Relaxed crystal structures

Co4Pt3 (I4/mmm), relaxed in r2SCAN:
{"group": "I4/mmm", "cell": {"a": 2.675, "c": 25.184}, "sites": [["Co", "4e", 0, 0, 0.1354], ["Co", "4e", 0, 0, 0.4263], ["Pt", "2a", 0, 0, 0], ["Pt", "4e", 0, 0, 0.2924]]}

Co4Ni3 (I4/mmm), relaxed in r2SCAN:
{"group": "I4/mmm", "cell": {"a": 2.472, "c": 24.429}, "sites": [["Co", "4e", 0, 0, 0.1429], ["Co", "4e", 0, 0, 0.4279], ["Ni", "2a", 0, 0, 0], ["Ni", "4e", 0, 0, 0.286]]}

Ni3Rh4 (I4/mmm), relaxed in r2SCAN:
{"group": "I4/mmm", "cell": {"a": 2.639, "c": 25.412}, "sites": [["Rh", "4e", 0, 0, 0.1481], ["Rh", "4e", 0, 0, 0.4292], ["Ni", "2a", 0, 0, 0], ["Ni", "4e", 0, 0, 0.2819]]}

Co4Zn3 (I4/mmm), relaxed in r2SCAN:
{"group": "I4/mmm", "cell": {"a": 2.627, "c": 24.105}, "sites": [["Co", "4e", 0, 0, 0.1358], ["Co", "4e", 0, 0, 0.4268], ["Zn", "2a", 0, 0, 0], ["Zn", "4e", 0, 0, 0.2912]]}
